Relaxed structures from a DFT study of the gas-phase abstraction MoCl5 + CH3 → MoCl4 + CH3Cl

They can include metastable forms and fragments. Learned potentials proposed many of the starting structures.

The products' complex (1 C, 5 Cl, 3 H and 1 Mo atoms, triplet), relaxed in ωB97X-D3(BJ):
10
pbc="F F F"
Mo 0.1 0.396 1.553
Cl -1.002 1.997 0.431
Cl 2.132 -0.155 0.777
Cl -1.05 -1.083 2.781
Cl 0.807 1.698 3.251
Cl -0.779 -1.196 -0.378
C -0.14 -0.508 -1.893
H 0.954 -0.509 -1.825
H -0.489 -1.15 -2.709
H -0.532 0.51 -1.99
